Relaxed surfaces of BaNbTi8AlGa26O5 (I4mm)

Miller indices refer to the conventional cell with roughly a = 3.8 Å, c = 85.6 Å. A slab's termination, or an adsorbate's site, needn't be the most stable one. Unless it was free, the lattice is the bulk crystal's, which may come from another functional.

A (001) slab (1 Al, 1 Ba, 26 Ga, 1 Nb, 5 O and 8 Ti atoms), relaxed in RPBE with the first 33 atoms held:
42
Lattice="3.8887 0 0 0 3.8887 0 0 0 57.2903" pbc="T T F"
Ga 1.944 0 12.32
Ga 0 1.944 12.32
Ti 1.944 1.944 14.409
Ga 0 0 14.593
Ga 1.944 0 16.679
Ga 0 1.944 16.679
Ti 0 0 18.852
Ga 1.944 1.944 18.931
Ga 1.944 0 21.095
Ga 0 1.944 21.095
Ga 0 0 23.315
Ti 1.944 1.944 23.292
Ga 1.944 0 25.511
Ga 0 1.944 25.511
Ti 0 0 27.721
Ga 1.944 1.944 27.717
Ga 1.944 0 29.928
Ga 0 1.944 29.928
Ga 0 0 32.118
Ti 1.944 1.944 32.155
Ga 1.944 0 34.345
Ga 0 1.944 34.345
Ga 1.944 1.944 36.506
Ti 0 0 36.592
Ga 1.944 0 38.752
Ga 0 1.944 38.752
Ga 0 0 40.825
Ti 1.944 1.944 41.067
Ga 1.944 0 43.058
Ga 0 1.944 43.058
O 1.944 0 45.129
O 0 1.944 45.129
Al 0 0 45.335
Ga 1.944 0 7.798
Ga 0 1.944 7.798
Ga 1.944 1.944 10.022
Nb 0 0 10.1
O 0 0 47.222
Ba 1.944 1.944 47.269
Ti 0 0 49.164
O 1.944 0 49.308
O 0 1.944 49.308

A (001) slab with H added as an adsorbate (2 Al, 2 Ba, 52 Ga, 1 H, 2 Nb, 10 O and 16 Ti atoms), relaxed in RPBE with the first 74 atoms held:
85
Lattice="3.8887 3.8887 0 -3.8887 3.8887 0 0 0 57.2903" pbc="T T F"
Ga 0 1.944 6.548
Ga -1.944 3.889 6.548
Ga 1.944 3.889 6.548
Ga 0 5.833 6.548
Ga -1.944 1.944 8.772
Ga 1.944 1.944 8.772
Nb 0 0 8.85
Nb 0 3.889 8.85
Ga 0 1.944 11.07
Ga -1.944 3.889 11.07
Ga 1.944 3.889 11.07
Ga 0 5.833 11.07
Ti -1.944 1.944 13.159
Ti 1.944 1.944 13.159
Ga 0 0 13.343
Ga 0 3.889 13.343
Ga 0 1.944 15.429
Ga -1.944 3.889 15.429
Ga 1.944 3.889 15.429
Ga 0 5.833 15.429
Ti 0 0 17.602
Ti 0 3.889 17.602
Ga -1.944 1.944 17.681
Ga 1.944 1.944 17.681
Ga 0 1.944 19.845
Ga -1.944 3.889 19.845
Ga 1.944 3.889 19.845
Ga 0 5.833 19.845
Ti -1.944 1.944 22.042
Ti 1.944 1.944 22.042
Ga 0 0 22.065
Ga 0 3.889 22.065
Ga 0 1.944 24.261
Ga -1.944 3.889 24.261
Ga 1.944 3.889 24.261
Ga 0 5.833 24.261
Ti 0 0 26.471
Ga -1.944 1.944 26.467
Ga 1.944 1.944 26.467
Ti 0 3.889 26.471
Ga 0 1.944 28.678
Ga -1.944 3.889 28.678
Ga 1.944 3.889 28.678
Ga 0 5.833 28.678
Ga 0 0 30.868
Ti -1.944 1.944 30.905
Ti 1.944 1.944 30.905
Ga 0 3.889 30.868
Ga 0 1.944 33.095
Ga -1.944 3.889 33.095
Ga 1.944 3.889 33.095
Ga 0 5.833 33.095
Ti 0 0 35.342
Ga -1.944 1.944 35.256
Ga 1.944 1.944 35.256
Ti 0 3.889 35.342
Ga 0 1.944 37.502
Ga -1.944 3.889 37.502
Ga 1.944 3.889 37.502
Ga 0 5.833 37.502
Ga 0 0 39.575
Ga 0 3.889 39.575
Ti -1.944 1.944 39.817
Ti 1.944 1.944 39.817
Ga 0 1.944 41.808
Ga -1.944 3.889 41.808
Ga 1.944 3.889 41.808
Ga 0 5.833 41.808
O 0 1.944 43.879
O -1.944 3.889 43.879
O 1.944 3.889 43.879
O 0 5.833 43.879
Al 0 0 44.085
Al 0 3.889 44.085
Ba -1.944 1.945 45.838
Ba 1.944 1.95 45.871
O -3.865 3.881 46.006
O -0.024 3.881 46.006
Ti 0.089 3.92 47.934
Ti 3.8 3.92 47.934
O 0.083 1.889 48.053
O 1.944 3.926 48.15
O -0.083 5.777 48.053
O -1.944 3.643 48.523
H -1.944 2.707 48.798

A (001) slab with H added as an adsorbate (2 Al, 2 Ba, 52 Ga, 1 H, 2 Nb, 10 O and 16 Ti atoms), relaxed in RPBE with the first 76 atoms held:
85
Lattice="3.8887 3.8887 0 -3.8887 3.8887 0 0 0 57.2903" pbc="T T F"
O 0 1.944 6.732
O -1.944 3.889 6.732
O 1.944 3.889 6.732
O 0 5.833 6.732
Ti 0 0 6.876
Ti 0 3.889 6.876
O 0 0 8.819
Ba -1.944 1.944 8.771
Ba 1.944 1.944 8.771
O 0 3.889 8.819
Al 0 0 10.705
Al 0 3.889 10.705
O 0 1.944 10.911
O -1.944 3.889 10.911
O 1.944 3.889 10.911
O 0 5.833 10.911
Ga 0 1.944 12.982
Ga -1.944 3.889 12.982
Ga 1.944 3.889 12.982
Ga 0 5.833 12.982
Ti -1.944 1.944 14.973
Ti 1.944 1.944 14.973
Ga 0 0 15.215
Ga 0 3.889 15.215
Ga 0 1.944 17.289
Ga -1.944 3.889 17.289
Ga 1.944 3.889 17.289
Ga 0 5.833 17.289
Ti 0 0 19.448
Ti 0 3.889 19.448
Ga -1.944 1.944 19.534
Ga 1.944 1.944 19.534
Ga 0 1.944 21.695
Ga -1.944 3.889 21.695
Ga 1.944 3.889 21.695
Ga 0 5.833 21.695
Ga 0 0 23.923
Ti -1.944 1.944 23.886
Ti 1.944 1.944 23.886
Ga 0 3.889 23.923
Ga 0 1.944 26.112
Ga -1.944 3.889 26.112
Ga 1.944 3.889 26.112
Ga 0 5.833 26.112
Ti 0 0 28.319
Ga -1.944 1.944 28.323
Ga 1.944 1.944 28.323
Ti 0 3.889 28.319
Ga 0 1.944 30.53
Ga -1.944 3.889 30.53
Ga 1.944 3.889 30.53
Ga 0 5.833 30.53
Ga 0 0 32.725
Ti -1.944 1.944 32.749
Ti 1.944 1.944 32.749
Ga 0 3.889 32.725
Ga 0 1.944 34.945
Ga -1.944 3.889 34.945
Ga 1.944 3.889 34.945
Ga 0 5.833 34.945
Ga -1.944 1.944 37.109
Ga 1.944 1.944 37.109
Ti 0 0 37.188
Ti 0 3.889 37.188
Ga 0 1.944 39.362
Ga -1.944 3.889 39.362
Ga 1.944 3.889 39.362
Ga 0 5.833 39.362
Ga 0 0 41.448
Ga 0 3.889 41.448
Ti -1.944 1.944 41.631
Ti 1.944 1.944 41.631
Ga 0 1.944 43.72
Ga -1.944 3.889 43.72
Ga 1.944 3.889 43.72
Ga 0 5.833 43.72
Nb 0 0.1 45.963
Nb 0 3.787 45.965
Ga -1.837 5.832 45.999
Ga 1.837 5.832 45.999
Ga -1.948 3.883 48.062
Ga 1.948 3.883 48.062
Ga 0 1.945 48.232
Ga 0 5.827 48.55
H 0 1.942 49.808

A (001) slab (2 Al, 2 Ba, 52 Ga, 2 Nb, 10 O and 16 Ti atoms), relaxed in RPBE with the first 74 atoms held:
84
Lattice="3.8887 3.8887 0 -3.8887 3.8887 0 0 0 57.2903" pbc="T T F"
Ga 0 1.944 6.548
Ga -1.944 3.889 6.548
Ga 1.944 3.889 6.548
Ga 0 5.833 6.548
Ga -1.944 1.944 8.772
Ga 1.944 1.944 8.772
Nb 0 0 8.85
Nb 0 3.889 8.85
Ga 0 1.944 11.07
Ga -1.944 3.889 11.07
Ga 1.944 3.889 11.07
Ga 0 5.833 11.07
Ti -1.944 1.944 13.159
Ti 1.944 1.944 13.159
Ga 0 0 13.343
Ga 0 3.889 13.343
Ga 0 1.944 15.429
Ga -1.944 3.889 15.429
Ga 1.944 3.889 15.429
Ga 0 5.833 15.429
Ti 0 0 17.602
Ti 0 3.889 17.602
Ga -1.944 1.944 17.681
Ga 1.944 1.944 17.681
Ga 0 1.944 19.845
Ga -1.944 3.889 19.845
Ga 1.944 3.889 19.845
Ga 0 5.833 19.845
Ti -1.944 1.944 22.042
Ti 1.944 1.944 22.042
Ga 0 0 22.065
Ga 0 3.889 22.065
Ga 0 1.944 24.261
Ga -1.944 3.889 24.261
Ga 1.944 3.889 24.261
Ga 0 5.833 24.261
Ti 0 0 26.471
Ga -1.944 1.944 26.467
Ga 1.944 1.944 26.467
Ti 0 3.889 26.471
Ga 0 1.944 28.678
Ga -1.944 3.889 28.678
Ga 1.944 3.889 28.678
Ga 0 5.833 28.678
Ga 0 0 30.868
Ti -1.944 1.944 30.905
Ti 1.944 1.944 30.905
Ga 0 3.889 30.868
Ga 0 1.944 33.095
Ga -1.944 3.889 33.095
Ga 1.944 3.889 33.095
Ga 0 5.833 33.095
Ti 0 0 35.342
Ga -1.944 1.944 35.256
Ga 1.944 1.944 35.256
Ti 0 3.889 35.342
Ga 0 1.944 37.502
Ga -1.944 3.889 37.502
Ga 1.944 3.889 37.502
Ga 0 5.833 37.502
Ga 0 0 39.575
Ga 0 3.889 39.575
Ti -1.944 1.944 39.817
Ti 1.944 1.944 39.817
Ga 0 1.944 41.808
Ga -1.944 3.889 41.808
Ga 1.944 3.889 41.808
Ga 0 5.833 41.808
O 0 1.944 43.879
O -1.944 3.889 43.879
O 1.944 3.889 43.879
O 0 5.833 43.879
Al 0 0 44.085
Al 0 3.889 44.085
Ba -1.944 1.947 46.011
Ba 1.944 1.947 46.011
O 0 3.88 45.968
O 0 7.769 45.968
Ti 0 0.057 47.919
Ti 0 3.946 47.919
O -1.944 3.81 48.04
O 1.944 3.808 48.041
O -0.001 1.861 48.095
O 0.001 5.75 48.095

A (001) slab with OH added as an adsorbate (2 Al, 2 Ba, 52 Ga, 1 H, 2 Nb, 11 O and 16 Ti atoms), relaxed in RPBE with the first 76 atoms held:
86
Lattice="3.8887 3.8887 0 -3.8887 3.8887 0 0 0 57.2903" pbc="T T F"
O 0 1.944 6.732
O -1.944 3.889 6.732
O 1.944 3.889 6.732
O 0 5.833 6.732
Ti 0 0 6.876
Ti 0 3.889 6.876
O 0 0 8.819
Ba -1.944 1.944 8.771
Ba 1.944 1.944 8.771
O 0 3.889 8.819
Al 0 0 10.705
Al 0 3.889 10.705
O 0 1.944 10.911
O -1.944 3.889 10.911
O 1.944 3.889 10.911
O 0 5.833 10.911
Ga 0 1.944 12.982
Ga -1.944 3.889 12.982
Ga 1.944 3.889 12.982
Ga 0 5.833 12.982
Ti -1.944 1.944 14.973
Ti 1.944 1.944 14.973
Ga 0 0 15.215
Ga 0 3.889 15.215
Ga 0 1.944 17.289
Ga -1.944 3.889 17.289
Ga 1.944 3.889 17.289
Ga 0 5.833 17.289
Ti 0 0 19.448
Ti 0 3.889 19.448
Ga -1.944 1.944 19.534
Ga 1.944 1.944 19.534
Ga 0 1.944 21.695
Ga -1.944 3.889 21.695
Ga 1.944 3.889 21.695
Ga 0 5.833 21.695
Ga 0 0 23.923
Ti -1.944 1.944 23.886
Ti 1.944 1.944 23.886
Ga 0 3.889 23.923
Ga 0 1.944 26.112
Ga -1.944 3.889 26.112
Ga 1.944 3.889 26.112
Ga 0 5.833 26.112
Ti 0 0 28.319
Ga -1.944 1.944 28.323
Ga 1.944 1.944 28.323
Ti 0 3.889 28.319
Ga 0 1.944 30.53
Ga -1.944 3.889 30.53
Ga 1.944 3.889 30.53
Ga 0 5.833 30.53
Ga 0 0 32.725
Ti -1.944 1.944 32.749
Ti 1.944 1.944 32.749
Ga 0 3.889 32.725
Ga 0 1.944 34.945
Ga -1.944 3.889 34.945
Ga 1.944 3.889 34.945
Ga 0 5.833 34.945
Ga -1.944 1.944 37.109
Ga 1.944 1.944 37.109
Ti 0 0 37.188
Ti 0 3.889 37.188
Ga 0 1.944 39.362
Ga -1.944 3.889 39.362
Ga 1.944 3.889 39.362
Ga 0 5.833 39.362
Ga 0 0 41.448
Ga 0 3.889 41.448
Ti -1.944 1.944 41.631
Ti 1.944 1.944 41.631
Ga 0 1.944 43.72
Ga -1.944 3.889 43.72
Ga 1.944 3.889 43.72
Ga 0 5.833 43.72
Ga 1.91 1.978 45.798
Ga -1.926 1.926 45.994
Nb -3.869 3.869 45.965
Nb -0.015 3.903 46.073
Ga -2.016 4.025 48.141
Ga -0.136 5.904 48.141
Ga -0.033 1.936 48.216
Ga 1.953 3.922 48.216
O -2.878 2.878 49.608
H -2.22 2.22 49.921

A (001) slab with OH added as an adsorbate (2 Al, 2 Ba, 52 Ga, 1 H, 2 Nb, 11 O and 16 Ti atoms), relaxed in RPBE with the first 76 atoms held:
86
Lattice="3.8887 3.8887 0 -3.8887 3.8887 0 0 0 57.2903" pbc="T T F"
O 0 1.944 6.732
O -1.944 3.889 6.732
O 1.944 3.889 6.732
O 0 5.833 6.732
Ti 0 0 6.876
Ti 0 3.889 6.876
O 0 0 8.819
Ba -1.944 1.944 8.771
Ba 1.944 1.944 8.771
O 0 3.889 8.819
Al 0 0 10.705
Al 0 3.889 10.705
O 0 1.944 10.911
O -1.944 3.889 10.911
O 1.944 3.889 10.911
O 0 5.833 10.911
Ga 0 1.944 12.982
Ga -1.944 3.889 12.982
Ga 1.944 3.889 12.982
Ga 0 5.833 12.982
Ti -1.944 1.944 14.973
Ti 1.944 1.944 14.973
Ga 0 0 15.215
Ga 0 3.889 15.215
Ga 0 1.944 17.289
Ga -1.944 3.889 17.289
Ga 1.944 3.889 17.289
Ga 0 5.833 17.289
Ti 0 0 19.448
Ti 0 3.889 19.448
Ga -1.944 1.944 19.534
Ga 1.944 1.944 19.534
Ga 0 1.944 21.695
Ga -1.944 3.889 21.695
Ga 1.944 3.889 21.695
Ga 0 5.833 21.695
Ga 0 0 23.923
Ti -1.944 1.944 23.886
Ti 1.944 1.944 23.886
Ga 0 3.889 23.923
Ga 0 1.944 26.112
Ga -1.944 3.889 26.112
Ga 1.944 3.889 26.112
Ga 0 5.833 26.112
Ti 0 0 28.319
Ga -1.944 1.944 28.323
Ga 1.944 1.944 28.323
Ti 0 3.889 28.319
Ga 0 1.944 30.53
Ga -1.944 3.889 30.53
Ga 1.944 3.889 30.53
Ga 0 5.833 30.53
Ga 0 0 32.725
Ti -1.944 1.944 32.749
Ti 1.944 1.944 32.749
Ga 0 3.889 32.725
Ga 0 1.944 34.945
Ga -1.944 3.889 34.945
Ga 1.944 3.889 34.945
Ga 0 5.833 34.945
Ga -1.944 1.944 37.109
Ga 1.944 1.944 37.109
Ti 0 0 37.188
Ti 0 3.889 37.188
Ga 0 1.944 39.362
Ga -1.944 3.889 39.362
Ga 1.944 3.889 39.362
Ga 0 5.833 39.362
Ga 0 0 41.448
Ga 0 3.889 41.448
Ti -1.944 1.944 41.631
Ti 1.944 1.944 41.631
Ga 0 1.944 43.72
Ga -1.944 3.889 43.72
Ga 1.944 3.889 43.72
Ga 0 5.833 43.72
Ga -1.854 5.833 45.939
Nb -0.005 0.082 45.97
Nb -0.005 3.806 45.97
Ga 1.85 5.833 45.986
Ga -1.932 3.915 48.062
Ga 1.957 3.863 48.062
Ga 0.017 1.944 48.246
Ga 0.036 5.833 48.475
O -0.237 1.944 50.101
H 0.624 1.944 50.554
